Relaxed structures from a DFT study of these cases:
- a single W adatom on TiN(111), with a full layer of NH in the places of the next N
- a 2-atom W cluster on TiN(111), with a full layer of NH in the places of the next N
- a 3-atom W cluster on TiN(111), with a full layer of NH in the places of the next N
- a 4-atom W cluster on TiN(111), with a full layer of NH in the places of the next N
- a 5-atom W cluster on TiN(111), with a full layer of NH in the places of the next N
- a 6-atom W cluster on TiN(111), with a full layer of NH in the places of the next N

They can include metastable forms and reference structures, such as a clean host or a free molecule. Learned potentials proposed many of the starting structures, and made any amorphous part.

A slab (H12N48O12Ti48W), relaxed in r2SCAN+rVV10 with the first 48 atoms held:
121
Lattice="10.3475 0 0 -5.1737 8.9612 0 0 0 28.9" pbc="T T F"
O 1.725 0 2
O 6.898 0 2
O -0.862 1.494 2
O 4.311 1.494 2
O 1.725 2.987 2
O 6.898 2.987 2
O -0.862 4.481 2
O 4.311 4.481 2
O -3.449 5.974 2
O 1.725 5.974 2
O -0.862 7.468 2
O 4.311 7.468 2
Ti 3.449 0 2.95
Ti 8.623 0 2.95
Ti 0.862 1.494 2.95
Ti 6.036 1.494 2.95
Ti -1.725 2.987 2.95
Ti 3.449 2.987 2.95
Ti 0.862 4.481 2.95
Ti 6.036 4.481 2.95
Ti -1.725 5.974 2.95
Ti 3.449 5.974 2.95
Ti -4.312 7.468 2.95
Ti 0.862 7.468 2.95
N 0 0 4.17
N 5.174 0 4.17
N 2.587 1.494 4.17
N 7.761 1.494 4.17
N 0 2.987 4.17
N 5.174 2.987 4.17
N -2.587 4.481 4.17
N 2.587 4.481 4.17
N 0 5.974 4.17
N 5.174 5.974 4.17
N -2.587 7.468 4.17
N 2.587 7.468 4.17
Ti 1.725 0 5.389
Ti 6.898 0 5.389
Ti -0.862 1.494 5.389
Ti 4.311 1.494 5.389
Ti 1.725 2.987 5.389
Ti 6.898 2.987 5.389
Ti -0.862 4.481 5.389
Ti 4.311 4.481 5.389
Ti -3.449 5.974 5.389
Ti 1.725 5.974 5.389
Ti -0.862 7.468 5.389
Ti 4.311 7.468 5.389
N 3.452 0.001 6.608
N 0.86 1.496 6.608
N 6.034 1.492 6.608
N -1.722 2.986 6.608
N 3.448 2.99 6.609
N 0.863 4.482 6.614
N 6.035 4.484 6.608
N -1.722 5.974 6.609
N 3.448 5.974 6.614
N 0.863 7.466 6.614
N 6.035 7.465 6.608
N 3.448 8.959 6.609
Ti 2.583 1.49 7.824
Ti 7.757 1.497 7.824
Ti 0 2.988 7.829
Ti 5.179 2.989 7.824
Ti 2.584 4.485 7.84
Ti 7.759 4.476 7.824
Ti 0.005 5.974 7.84
Ti 5.172 5.974 7.828
Ti -2.588 7.473 7.824
Ti 2.584 7.464 7.84
Ti -5.169 8.96 7.824
Ti 0.001 8.96 7.828
N 1.725 0 9.043
N 4.304 1.506 9.045
N 9.478 1.481 9.046
N 1.716 2.991 9.048
N 6.898 2.987 9.043
N -0.855 4.475 9.048
N 4.313 4.49 9.048
N -3.435 5.974 9.045
N 1.725 5.974 9.04
N -0.855 7.474 9.048
N 4.313 7.459 9.048
N 1.716 8.958 9.048
Ti 8.631 0.014 10.253
Ti 0.868 1.487 10.267
Ti 6.042 1.501 10.266
Ti 3.457 2.974 10.253
Ti 8.614 2.989 10.266
Ti 0.844 4.45 10.297
Ti 6.039 4.472 10.267
Ti -1.74 5.974 10.253
Ti 3.486 5.974 10.296
Ti -4.308 7.476 10.266
Ti 0.844 7.5 10.296
Ti -1.733 8.96 10.267
N 0.007 0.005 11.348
N 2.587 1.484 11.348
N 7.761 1.502 11.348
N 5.181 2.983 11.348
N 7.753 4.476 11.348
N -2.595 7.472 11.348
N 5.164 0.016 11.363
N -0.009 2.971 11.363
N 5.192 5.974 11.363
N 2.639 4.393 11.57
N -0.102 5.975 11.571
N 2.638 7.556 11.571
W 1.724 5.974 12.238
H 3 3.776 12.312
H -0.817 5.982 12.312
H 2.994 8.176 12.312
H 0.05 0.017 12.362
H 5.125 0.088 12.374
H 2.577 1.445 12.363
H 7.75 1.546 12.362
H -0.05 2.901 12.374
H 5.224 2.972 12.362
H 7.723 4.448 12.363
H 5.275 5.976 12.374
H -2.626 7.504 12.362

A slab (H12N48O12Ti48W), relaxed in r2SCAN+rVV10 with the first 48 atoms held:
121
Lattice="10.3475 0 0 -5.1737 8.9612 0 0 0 28.9" pbc="T T F"
O 1.725 0 2
O 6.898 0 2
O -0.862 1.494 2
O 4.311 1.494 2
O 1.725 2.987 2
O 6.898 2.987 2
O -0.862 4.481 2
O 4.311 4.481 2
O -3.449 5.974 2
O 1.725 5.974 2
O -0.862 7.468 2
O 4.311 7.468 2
Ti 3.449 0 2.95
Ti 8.623 0 2.95
Ti 0.862 1.494 2.95
Ti 6.036 1.494 2.95
Ti -1.725 2.987 2.95
Ti 3.449 2.987 2.95
Ti 0.862 4.481 2.95
Ti 6.036 4.481 2.95
Ti -1.725 5.974 2.95
Ti 3.449 5.974 2.95
Ti -4.312 7.468 2.95
Ti 0.862 7.468 2.95
N 0 0 4.17
N 5.174 0 4.17
N 2.587 1.494 4.17
N 7.761 1.494 4.17
N 0 2.987 4.17
N 5.174 2.987 4.17
N -2.587 4.481 4.17
N 2.587 4.481 4.17
N 0 5.974 4.17
N 5.174 5.974 4.17
N -2.587 7.468 4.17
N 2.587 7.468 4.17
Ti 1.725 0 5.389
Ti 6.898 0 5.389
Ti -0.862 1.494 5.389
Ti 4.311 1.494 5.389
Ti 1.725 2.987 5.389
Ti 6.898 2.987 5.389
Ti -0.862 4.481 5.389
Ti 4.311 4.481 5.389
Ti -3.449 5.974 5.389
Ti 1.725 5.974 5.389
Ti -0.862 7.468 5.389
Ti 4.311 7.468 5.389
N 3.448 0.001 6.614
N 0.869 1.488 6.607
N 6.031 1.49 6.606
N -1.724 2.987 6.604
N 3.454 2.987 6.613
N 0.869 4.487 6.607
N 6.031 4.484 6.607
N -1.727 5.987 6.607
N 3.448 5.973 6.615
N 0.859 7.468 6.612
N 6.033 7.468 6.612
N 3.446 8.949 6.607
Ti 5.18 0.008 7.838
Ti 10.336 -0.001 7.837
Ti 2.588 1.5 7.846
Ti 7.756 1.479 7.795
Ti 0.022 2.987 7.801
Ti 5.189 2.987 7.835
Ti -2.592 4.495 7.796
Ti 2.588 4.474 7.846
Ti -0.012 5.975 7.838
Ti 5.18 5.967 7.838
Ti -2.595 7.471 7.849
Ti 2.578 7.465 7.849
N 9.492 1.477 9
N 6.902 2.987 9.019
N -0.855 4.497 9.001
N 1.716 0.006 9.063
N 6.899 0.01 9.063
N 4.321 1.495 9.068
N 1.715 2.987 9.061
N 4.321 4.48 9.068
N 1.716 5.969 9.063
N 6.899 5.965 9.064
N -0.871 7.463 9.065
N 4.302 7.473 9.065
Ti -1.693 2.986 10.051
Ti 8.592 0.009 10.318
Ti 0.872 1.475 10.263
Ti 6.024 1.484 10.291
Ti 3.451 2.987 10.295
Ti 0.872 4.5 10.264
Ti 6.024 4.491 10.291
Ti -1.756 5.966 10.318
Ti 3.442 5.983 10.301
Ti 0.837 7.454 10.291
Ti 6.011 7.483 10.292
Ti -1.732 8.953 10.301
N 5.166 0.004 11.364
N 10.338 0.007 11.354
N 2.56 1.502 11.365
N 5.164 2.987 11.364
N 2.56 4.472 11.366
N -0.01 5.968 11.354
N 5.165 5.971 11.364
N -2.601 7.476 11.363
N 2.573 7.46 11.363
N 7.801 1.515 11.486
N -0.151 2.988 11.489
N -2.547 4.46 11.486
H 0.531 2.982 12.242
H 5.217 0.031 12.378
H -0.022 0.065 12.367
H 2.608 1.458 12.379
H 5.217 2.988 12.378
H 2.607 4.52 12.379
H -0.022 5.912 12.367
H 5.216 5.947 12.378
H -2.612 7.424 12.376
H 2.561 7.518 12.376
W 8.25 2.988 12.519
H 7.045 2.984 13.809
H -0.985 2.991 13.871

A slab (H12N48O12Ti48W), relaxed in RPBE with the first 48 atoms held:
121
Lattice="10.3475 0 0 -5.1737 8.9612 0 0 0 28.9" pbc="T T F"
O 1.725 0 2
O 6.898 0 2
O -0.862 1.494 2
O 4.311 1.494 2
O 1.725 2.987 2
O 6.898 2.987 2
O -0.862 4.481 2
O 4.311 4.481 2
O -3.449 5.974 2
O 1.725 5.974 2
O -0.862 7.468 2
O 4.311 7.468 2
Ti 3.449 0 2.95
Ti 8.623 0 2.95
Ti 0.862 1.494 2.95
Ti 6.036 1.494 2.95
Ti -1.725 2.987 2.95
Ti 3.449 2.987 2.95
Ti 0.862 4.481 2.95
Ti 6.036 4.481 2.95
Ti -1.725 5.974 2.95
Ti 3.449 5.974 2.95
Ti -4.312 7.468 2.95
Ti 0.862 7.468 2.95
N 0 0 4.17
N 5.174 0 4.17
N 2.587 1.494 4.17
N 7.761 1.494 4.17
N 0 2.987 4.17
N 5.174 2.987 4.17
N -2.587 4.481 4.17
N 2.587 4.481 4.17
N 0 5.974 4.17
N 5.174 5.974 4.17
N -2.587 7.468 4.17
N 2.587 7.468 4.17
Ti 1.725 0 5.389
Ti 6.898 0 5.389
Ti -0.862 1.494 5.389
Ti 4.311 1.494 5.389
Ti 1.725 2.987 5.389
Ti 6.898 2.987 5.389
Ti -0.862 4.481 5.389
Ti 4.311 4.481 5.389
Ti -3.449 5.974 5.389
Ti 1.725 5.974 5.389
Ti -0.862 7.468 5.389
Ti 4.311 7.468 5.389
N 3.451 0.003 6.641
N 0.859 1.494 6.642
N 6.033 1.493 6.642
N -1.723 2.985 6.641
N 3.448 2.99 6.642
N 0.862 4.481 6.647
N 6.037 4.484 6.641
N -1.722 5.974 6.642
N 3.449 5.974 6.647
N -4.31 7.465 6.641
N 0.862 7.468 6.647
N 3.448 8.959 6.642
Ti 5.173 0.001 7.887
Ti 2.581 1.493 7.884
Ti 7.755 1.494 7.884
Ti 0 2.987 7.887
Ti 5.177 2.993 7.884
Ti -2.584 4.475 7.884
Ti 2.584 4.486 7.897
Ti 0.006 5.974 7.897
Ti 5.174 5.974 7.887
Ti -2.584 7.473 7.884
Ti 2.584 7.463 7.897
Ti -5.17 8.956 7.884
N 1.725 0 9.118
N 4.303 1.508 9.121
N 9.477 1.48 9.121
N 1.716 2.993 9.124
N 6.898 2.987 9.118
N -0.853 4.476 9.124
N 4.311 4.492 9.123
N -3.433 5.974 9.121
N 1.725 5.974 9.119
N -0.853 7.473 9.123
N 4.311 7.457 9.123
N 1.716 8.955 9.123
Ti 8.631 0.015 10.35
Ti 3.457 2.973 10.35
Ti -1.741 5.974 10.35
Ti 3.439 0 10.36
Ti 0.867 1.485 10.36
Ti 6.041 1.502 10.36
Ti 8.613 2.987 10.36
Ti 0.841 4.445 10.38
Ti 6.041 4.472 10.36
Ti 3.491 5.974 10.379
Ti -4.306 7.476 10.36
Ti 0.841 7.504 10.379
N 0.007 0.004 11.472
N 5.166 0.014 11.482
N 2.587 1.485 11.472
N 7.761 1.502 11.472
N -0.008 2.973 11.482
N 5.181 2.983 11.472
N 7.753 4.476 11.472
N 5.19 5.974 11.482
N -2.594 7.472 11.472
N 2.632 4.403 11.72
N -0.09 5.975 11.72
N 2.632 7.545 11.72
H 3.005 3.766 12.446
H -0.829 5.98 12.446
W 1.724 5.974 12.411
H 3.001 8.185 12.446
H 0.053 0.015 12.491
H 5.125 0.085 12.498
H 2.573 1.441 12.491
H 7.747 1.547 12.491
H -0.049 2.903 12.498
H 5.227 2.971 12.491
H 7.722 4.443 12.491
H 5.271 5.974 12.498
H -2.627 7.506 12.491

A slab (H12N48O12Ti48W), relaxed in PBEsol with the first 48 atoms held:
121
Lattice="10.3475 0 0 -5.1737 8.9612 0 0 0 28.9" pbc="T T F"
O 1.725 0 2
O 6.898 0 2
O -0.862 1.494 2
O 4.311 1.494 2
O 1.725 2.987 2
O 6.898 2.987 2
O -0.862 4.481 2
O 4.311 4.481 2
O -3.449 5.974 2
O 1.725 5.974 2
O -0.862 7.468 2
O 4.311 7.468 2
Ti 3.449 0 2.95
Ti 8.623 0 2.95
Ti 0.862 1.494 2.95
Ti 6.036 1.494 2.95
Ti -1.725 2.987 2.95
Ti 3.449 2.987 2.95
Ti 0.862 4.481 2.95
Ti 6.036 4.481 2.95
Ti -1.725 5.974 2.95
Ti 3.449 5.974 2.95
Ti -4.312 7.468 2.95
Ti 0.862 7.468 2.95
N 0 0 4.17
N 5.174 0 4.17
N 2.587 1.494 4.17
N 7.761 1.494 4.17
N 0 2.987 4.17
N 5.174 2.987 4.17
N -2.587 4.481 4.17
N 2.587 4.481 4.17
N 0 5.974 4.17
N 5.174 5.974 4.17
N -2.587 7.468 4.17
N 2.587 7.468 4.17
Ti 1.725 0 5.389
Ti 6.898 0 5.389
Ti -0.862 1.494 5.389
Ti 4.311 1.494 5.389
Ti 1.725 2.987 5.389
Ti 6.898 2.987 5.389
Ti -0.862 4.481 5.389
Ti 4.311 4.481 5.389
Ti -3.449 5.974 5.389
Ti 1.725 5.974 5.389
Ti -0.862 7.468 5.389
Ti 4.311 7.468 5.389
N 3.451 0.002 6.595
N 0.86 1.495 6.595
N 6.033 1.493 6.595
N -1.722 2.985 6.595
N 3.448 2.989 6.596
N 0.862 4.481 6.6
N 6.037 4.484 6.595
N -1.722 5.974 6.596
N 3.449 5.974 6.6
N 0.862 7.468 6.6
N 6.037 7.465 6.595
N 3.448 8.959 6.596
Ti 5.173 0.002 7.809
Ti 2.582 1.492 7.807
Ti 7.756 1.496 7.806
Ti -0.001 2.986 7.809
Ti 5.178 2.991 7.806
Ti 2.584 4.486 7.818
Ti 7.761 4.476 7.806
Ti 0.006 5.974 7.818
Ti 5.175 5.974 7.809
Ti -2.586 7.473 7.806
Ti 2.584 7.463 7.818
Ti -5.17 8.958 7.806
N 1.725 0 9.013
N 4.305 1.505 9.015
N 9.479 1.482 9.015
N 1.717 2.99 9.015
N 6.898 2.987 9.013
N -0.857 4.476 9.015
N 4.313 4.488 9.015
N -3.436 5.974 9.015
N 1.724 5.974 9.001
N -0.857 7.473 9.015
N 4.313 7.46 9.015
N 1.717 8.959 9.015
Ti 8.634 0.019 10.209
Ti 0.868 1.487 10.222
Ti 6.042 1.501 10.222
Ti 3.46 2.969 10.209
Ti 8.614 2.989 10.222
Ti 0.841 4.444 10.232
Ti 6.039 4.472 10.222
Ti -1.746 5.974 10.209
Ti 3.492 5.974 10.231
Ti -4.308 7.476 10.222
Ti 0.841 7.505 10.23
Ti -1.734 8.96 10.222
N 0.005 0.004 11.31
N 5.168 0.01 11.319
N 2.588 1.487 11.31
N 7.762 1.5 11.31
N -0.006 2.977 11.319
N 5.178 2.983 11.31
N 7.755 4.479 11.31
N 5.186 5.974 11.319
N -2.593 7.47 11.31
N 2.629 4.409 11.514
N -0.083 5.975 11.514
N 2.629 7.54 11.514
H 3.008 3.761 12.238
H -0.834 5.981 12.238
W 1.724 5.974 12.193
H 3.004 8.191 12.237
H 0.053 0.017 12.333
H 5.13 0.077 12.339
H 2.575 1.44 12.333
H 7.749 1.548 12.333
H -0.044 2.911 12.339
H 5.227 2.97 12.333
H 7.72 4.444 12.333
H 5.262 5.975 12.339
H -2.629 7.505 12.333

A slab (H12N48O12Ti48W2), relaxed in r2SCAN+rVV10 with the first 48 atoms held:
122
Lattice="10.3475 0 0 -5.1737 8.9612 0 0 0 28.9" pbc="T T F"
O 1.725 0 2
O 6.898 0 2
O -0.862 1.494 2
O 4.311 1.494 2
O 1.725 2.987 2
O 6.898 2.987 2
O -0.862 4.481 2
O 4.311 4.481 2
O -3.449 5.974 2
O 1.725 5.974 2
O -0.862 7.468 2
O 4.311 7.468 2
Ti 3.449 0 2.95
Ti 8.623 0 2.95
Ti 0.862 1.494 2.95
Ti 6.036 1.494 2.95
Ti -1.725 2.987 2.95
Ti 3.449 2.987 2.95
Ti 0.862 4.481 2.95
Ti 6.036 4.481 2.95
Ti -1.725 5.974 2.95
Ti 3.449 5.974 2.95
Ti -4.312 7.468 2.95
Ti 0.862 7.468 2.95
N 0 0 4.17
N 5.174 0 4.17
N 2.587 1.494 4.17
N 7.761 1.494 4.17
N 0 2.987 4.17
N 5.174 2.987 4.17
N -2.587 4.481 4.17
N 2.587 4.481 4.17
N 0 5.974 4.17
N 5.174 5.974 4.17
N -2.587 7.468 4.17
N 2.587 7.468 4.17
Ti 1.725 0 5.389
Ti 6.898 0 5.389
Ti -0.862 1.494 5.389
Ti 4.311 1.494 5.389
Ti 1.725 2.987 5.389
Ti 6.898 2.987 5.389
Ti -0.862 4.481 5.389
Ti 4.311 4.481 5.389
Ti -3.449 5.974 5.389
Ti 1.725 5.974 5.389
Ti -0.862 7.468 5.389
Ti 4.311 7.468 5.389
N 3.45 0.013 6.614
N 0.862 1.491 6.613
N 6.04 1.493 6.613
N 3.454 2.992 6.617
N 8.621 2.979 6.61
N 0.858 4.481 6.617
N 6.04 4.481 6.609
N -1.727 5.983 6.61
N 3.454 5.97 6.617
N -4.307 7.469 6.613
N 0.862 7.471 6.613
N 3.45 8.948 6.614
Ti 5.174 0.006 7.848
Ti 7.768 1.476 7.843
Ti -0.006 2.968 7.824
Ti 5.185 2.991 7.836
Ti -2.562 4.481 7.838
Ti 2.586 4.481 7.847
Ti -0.006 5.994 7.825
Ti 5.184 5.971 7.835
Ti -2.579 7.486 7.843
Ti 5.174 8.956 7.847
Ti 2.578 1.522 7.856
Ti 2.578 7.439 7.855
N 1.725 0.012 9.049
N 9.481 1.468 9.048
N 6.907 2.984 9.041
N -0.849 4.481 9.05
N -3.441 5.977 9.041
N -0.867 7.494 9.049
N 1.725 8.95 9.049
N 4.31 1.522 9.062
N 1.712 3.001 9.05
N 4.324 4.481 9.065
N 1.712 5.96 9.05
N 4.31 7.439 9.062
Ti 0.841 1.443 10.248
Ti 8.598 2.962 10.237
Ti 0.833 4.48 10.165
Ti -1.749 6 10.237
Ti 0.841 7.518 10.248
Ti 3.468 0.019 10.257
Ti 6.059 1.489 10.273
Ti 3.497 3.013 10.297
Ti 6.089 4.481 10.295
Ti 3.497 5.949 10.296
Ti -4.288 7.472 10.273
Ti 3.468 8.942 10.257
N -2.579 4.481 11.345
N 5.177 0.02 11.371
N 7.772 1.465 11.366
N 5.236 2.971 11.357
N 5.236 5.991 11.356
N -2.576 7.497 11.367
N 5.177 8.942 11.371
N 2.577 1.575 11.555
N -0.113 2.935 11.582
N -0.113 6.026 11.582
N 2.578 7.387 11.555
N 3.093 4.481 11.87
H 2.818 0.961 12.342
H 2.817 8.002 12.342
H 5.195 0.029 12.386
H 7.726 1.497 12.382
H -0.654 2.686 12.441
H 5.293 2.906 12.369
W 1.587 3.205 12.395
H -2.479 4.481 12.356
W 1.587 5.758 12.395
H 5.293 6.059 12.368
H -0.653 6.279 12.44
H -2.623 7.465 12.382
H -5.155 8.933 12.386
H 3.897 4.482 12.515

A slab (H12N48O12Ti48W2, net moment 2.6 μB), relaxed in r2SCAN+rVV10 with the first 48 atoms held:
122
Lattice="10.3475 0 0 -5.1737 8.9612 0 0 0 28.9" pbc="T T F"
O 1.725 0 2
O 6.898 0 2
O -0.862 1.494 2
O 4.311 1.494 2
O 1.725 2.987 2
O 6.898 2.987 2
O -0.862 4.481 2
O 4.311 4.481 2
O -3.449 5.974 2
O 1.725 5.974 2
O -0.862 7.468 2
O 4.311 7.468 2
Ti 3.449 0 2.95
Ti 8.623 0 2.95
Ti 0.862 1.494 2.95
Ti 6.036 1.494 2.95
Ti -1.725 2.987 2.95
Ti 3.449 2.987 2.95
Ti 0.862 4.481 2.95
Ti 6.036 4.481 2.95
Ti -1.725 5.974 2.95
Ti 3.449 5.974 2.95
Ti -4.312 7.468 2.95
Ti 0.862 7.468 2.95
N 0 0 4.17
N 5.174 0 4.17
N 2.587 1.494 4.17
N 7.761 1.494 4.17
N 0 2.987 4.17
N 5.174 2.987 4.17
N -2.587 4.481 4.17
N 2.587 4.481 4.17
N 0 5.974 4.17
N 5.174 5.974 4.17
N -2.587 7.468 4.17
N 2.587 7.468 4.17
Ti 1.725 0 5.389
Ti 6.898 0 5.389
Ti -0.862 1.494 5.389
Ti 4.311 1.494 5.389
Ti 1.725 2.987 5.389
Ti 6.898 2.987 5.389
Ti -0.862 4.481 5.389
Ti 4.311 4.481 5.389
Ti -3.449 5.974 5.389
Ti 1.725 5.974 5.389
Ti -0.862 7.468 5.389
Ti 4.311 7.468 5.389
N 3.449 0 6.612
N 8.628 0.003 6.61
N 0.868 1.494 6.61
N 6.036 1.494 6.612
N -1.72 2.984 6.61
N 3.449 2.987 6.612
N 0.863 4.486 6.61
N 6.033 4.476 6.61
N -1.73 5.972 6.61
N 3.444 5.977 6.61
N 0.86 7.472 6.61
N 6.036 7.462 6.61
Ti 5.168 0.01 7.841
Ti 2.598 1.494 7.841
Ti 7.76 1.494 7.841
Ti 0.009 2.992 7.83
Ti 5.168 2.977 7.841
Ti 2.587 4.48 7.841
Ti 7.761 4.47 7.829
Ti -0.009 5.979 7.83
Ti 5.165 5.969 7.829
Ti -2.587 7.468 7.842
Ti 2.587 7.478 7.83
Ti -5.165 8.956 7.829
N 6.904 0.001 9.044
N -0.847 1.494 9.049
N 1.723 2.993 9.044
N 6.904 2.986 9.044
N 4.308 4.485 9.044
N 1.717 5.987 9.049
N 6.891 5.961 9.049
N -0.866 7.463 9.044
N -3.451 8.956 9.044
N 4.312 1.494 9.072
N -0.862 4.481 9.051
N 4.311 7.468 9.051
Ti 0.844 1.493 10.247
Ti 6.097 1.494 10.236
Ti 3.418 3.041 10.235
Ti 6.046 4.497 10.247
Ti 0.871 7.452 10.247
Ti -1.755 8.908 10.236
Ti -1.72 2.992 10.284
Ti 0.857 4.483 10.285
Ti -1.723 5.968 10.285
Ti 3.451 5.981 10.285
Ti 6.03 7.466 10.284
Ti 3.454 8.958 10.285
N 0.002 0 11.357
N 7.781 1.494 11.355
N 0.002 2.987 11.356
N 2.577 4.498 11.355
N 7.76 4.479 11.357
N -0.001 5.975 11.357
N 5.173 5.973 11.357
N -2.597 7.45 11.355
N 2.586 7.469 11.357
N 2.558 1.494 11.542
N 5.188 3.012 11.542
N 0.014 8.936 11.542
H 1.791 1.495 12.222
H 5.57 3.677 12.222
H 0.398 8.273 12.223
H 7.725 1.495 12.369
H -0.035 3.004 12.371
H -2.557 4.504 12.371
H 2.606 4.45 12.369
H 0.005 5.937 12.371
H 5.179 6.013 12.371
H 2.618 7.447 12.371
H -2.568 7.5 12.369
H 5.139 8.948 12.371
W 4.311 1.494 12.467
W 4.311 1.494 14.738

A slab (H12N48O12Ti48W2, net moment 0.6 μB), relaxed in r2SCAN+rVV10 with the first 48 atoms held:
122
Lattice="10.3475 0 0 -5.1737 8.9612 0 0 0 28.9" pbc="T T F"
O 1.725 0 2
O 6.898 0 2
O -0.862 1.494 2
O 4.311 1.494 2
O 1.725 2.987 2
O 6.898 2.987 2
O -0.862 4.481 2
O 4.311 4.481 2
O -3.449 5.974 2
O 1.725 5.974 2
O -0.862 7.468 2
O 4.311 7.468 2
Ti 3.449 0 2.95
Ti 8.623 0 2.95
Ti 0.862 1.494 2.95
Ti 6.036 1.494 2.95
Ti -1.725 2.987 2.95
Ti 3.449 2.987 2.95
Ti 0.862 4.481 2.95
Ti 6.036 4.481 2.95
Ti -1.725 5.974 2.95
Ti 3.449 5.974 2.95
Ti -4.312 7.468 2.95
Ti 0.862 7.468 2.95
N 0 0 4.17
N 5.174 0 4.17
N 2.587 1.494 4.17
N 7.761 1.494 4.17
N 0 2.987 4.17
N 5.174 2.987 4.17
N -2.587 4.481 4.17
N 2.587 4.481 4.17
N 0 5.974 4.17
N 5.174 5.974 4.17
N -2.587 7.468 4.17
N 2.587 7.468 4.17
Ti 1.725 0 5.389
Ti 6.898 0 5.389
Ti -0.862 1.494 5.389
Ti 4.311 1.494 5.389
Ti 1.725 2.987 5.389
Ti 6.898 2.987 5.389
Ti -0.862 4.481 5.389
Ti 4.311 4.481 5.389
Ti -3.449 5.974 5.389
Ti 1.725 5.974 5.389
Ti -0.862 7.468 5.389
Ti 4.311 7.468 5.389
N 8.623 0.003 6.608
N 0.864 1.501 6.615
N 6.037 1.49 6.611
N -1.724 2.994 6.611
N 3.452 2.981 6.609
N 0.867 4.482 6.613
N 6.036 4.478 6.609
N -1.731 5.978 6.618
N 3.447 5.974 6.606
N -4.317 7.476 6.611
N 0.864 7.467 6.612
N -1.725 8.959 6.615
Ti -0.007 0.015 7.84
Ti 5.168 0.002 7.825
Ti 2.589 1.494 7.843
Ti 7.768 1.5 7.832
Ti -0.011 2.995 7.836
Ti 5.178 2.982 7.834
Ti 2.605 4.473 7.827
Ti 7.748 4.473 7.84
Ti -0.002 5.977 7.831
Ti 5.176 5.973 7.819
Ti -2.604 7.487 7.826
Ti 2.599 7.47 7.822
N 6.892 2.968 9.049
N -0.867 4.479 9.023
N 4.316 4.48 9.04
N -3.443 5.974 9.046
N 1.732 5.983 9.04
N 4.332 7.474 9.045
N 1.718 8.938 9.049
N 1.725 0.022 9.059
N -0.865 1.503 9.051
N 4.295 1.474 9.057
N 1.714 3.016 9.056
N -0.879 7.458 9.051
Ti 6.045 1.495 10.233
Ti 5.994 4.473 10.23
Ti -1.719 5.945 10.241
Ti 6.017 7.484 10.247
Ti 3.442 0.001 10.324
Ti 8.634 0.017 10.279
Ti 0.879 1.501 10.252
Ti 8.601 2.946 10.253
Ti 3.461 2.983 10.282
Ti 0.907 4.523 10.275
Ti 3.47 5.987 10.271
Ti 0.879 7.456 10.309
N 2.623 4.483 11.342
N 5.167 5.98 11.345
N 2.622 7.485 11.343
N -0.001 0.026 11.358
N 2.578 1.52 11.366
N 7.751 1.478 11.362
N 5.168 2.966 11.358
N -0.016 3.074 11.55
N 0.208 6.016 11.512
N 0.025 8.933 11.52
N 7.614 4.4 11.607
N -2.664 7.488 11.598
H 5.526 0.57 12.279
H 0.355 2.497 12.311
H 6.955 4.107 12.344
W -0.992 4.725 12.345
H -3.438 7.353 12.264
H 10.309 0.001 12.373
H 2.623 1.473 12.379
H 7.764 1.472 12.378
H 5.092 2.97 12.373
H 2.601 4.51 12.356
H 5.153 5.92 12.359
H 2.613 7.458 12.358
W -0.942 7.329 12.484
H -0.916 8.342 13.942
